Relaxed surfaces of Ag2HgGeTe2Se2 (C2)

Miller indices refer to the conventional cell with roughly a = 13.8 Å, b = 6.3 Å, c = 6.2 Å, beta = 115.9°. A slab's termination, or an adsorbate's site, needn't be the most stable one. Unless it was free, the lattice is the bulk crystal's, which may come from another functional.

A (100) slab with O added as an adsorbate (4 Ag, 2 Ge, 2 Hg, 1 O, 4 Se and 4 Te atoms), relaxed in RPBE with the first 11 atoms held:
17
Lattice="6.3262 0 0 0 6.3326 0 0 0 27.0439" pbc="T T F"
Ag 0.114 6.219 7.143
Te 4.394 1.543 7.408
Se 2.009 4.664 7.651
Hg 0.015 3.041 8.996
Ge 3.175 6.199 9.152
Se 4.724 4.953 10.567
Te 1.682 1.403 10.766
Ag 3.307 3.286 12.085
Ag 6.07 0.12 12.459
Te 1.37 4.569 13.777
Se 4.653 1.787 13.976
Ge 6.167 3.026 15.284
Hg 2.329 6.013 16.01
O 5.583 4.546 16.157
Se 0.664 1.59 17.089
Ag 2.615 3.051 17.619
Te 4.399 4.981 17.709

A (100) slab with O added as an adsorbate (4 Ag, 2 Ge, 2 Hg, 1 O, 4 Se and 4 Te atoms), relaxed in RPBE with the first 11 atoms held:
17
Lattice="6.3262 0 0 0 6.3326 0 0 0 27.0439" pbc="T T F"
Ag 0.114 6.219 7.143
Te 4.394 1.543 7.408
Se 2.009 4.664 7.651
Hg 0.015 3.041 8.996
Ge 3.175 6.199 9.152
Se 4.724 4.953 10.567
Te 1.682 1.403 10.766
Ag 3.307 3.286 12.085
Ag 6.07 0.12 12.459
Te 1.37 4.569 13.777
Se 4.653 1.787 13.976
Ge 6.244 2.938 15.242
O 1.303 1.867 15.798
Hg 2.947 5.323 16.009
Te 5.234 4.279 17.348
Se 1.475 0.932 17.4
Ag 3.512 2.325 17.879

A (100) slab with CO added as an adsorbate (4 Ag, 1 C, 2 Ge, 2 Hg, 1 O, 4 Se and 4 Te atoms), relaxed in RPBE with the first 11 atoms held:
18
Lattice="6.3262 0 0 0 6.3326 0 0 0 27.0439" pbc="T T F"
Ag 0.114 6.219 7.143
Te 4.394 1.543 7.408
Se 2.009 4.664 7.651
Hg 0.015 3.041 8.996
Ge 3.175 6.199 9.152
Se 4.724 4.953 10.567
Te 1.682 1.403 10.766
Ag 3.307 3.286 12.085
Ag 6.07 0.12 12.459
Te 1.37 4.569 13.777
Se 4.653 1.787 13.976
Ge 6.203 3.034 15.381
Hg 3.033 6.242 15.522
Se 1.112 1.545 16.863
Te 4.952 4.7 17.1
Ag 2.826 3.19 17.905
C 2.722 3.084 20.126
O 3.158 2.495 21.008

A (100) slab (4 Ag, 2 Ge, 2 Hg, 4 Se and 4 Te atoms), relaxed in RPBE with the first 11 atoms held:
16
Lattice="6.3262 0 0 0 6.3326 0 0 0 27.0439" pbc="T T F"
Ag 0.114 6.219 7.143
Te 4.394 1.543 7.408
Se 2.009 4.664 7.651
Hg 0.015 3.041 8.996
Ge 3.175 6.199 9.152
Se 4.724 4.953 10.567
Te 1.682 1.403 10.766
Ag 3.307 3.286 12.085
Ag 6.07 0.12 12.459
Te 1.37 4.569 13.777
Se 4.653 1.787 13.976
Ge 6.207 3.027 15.385
Hg 3.041 6.195 15.556
Se 1.045 1.493 16.889
Te 4.991 4.699 17.136
Ag 2.953 3.035 17.381
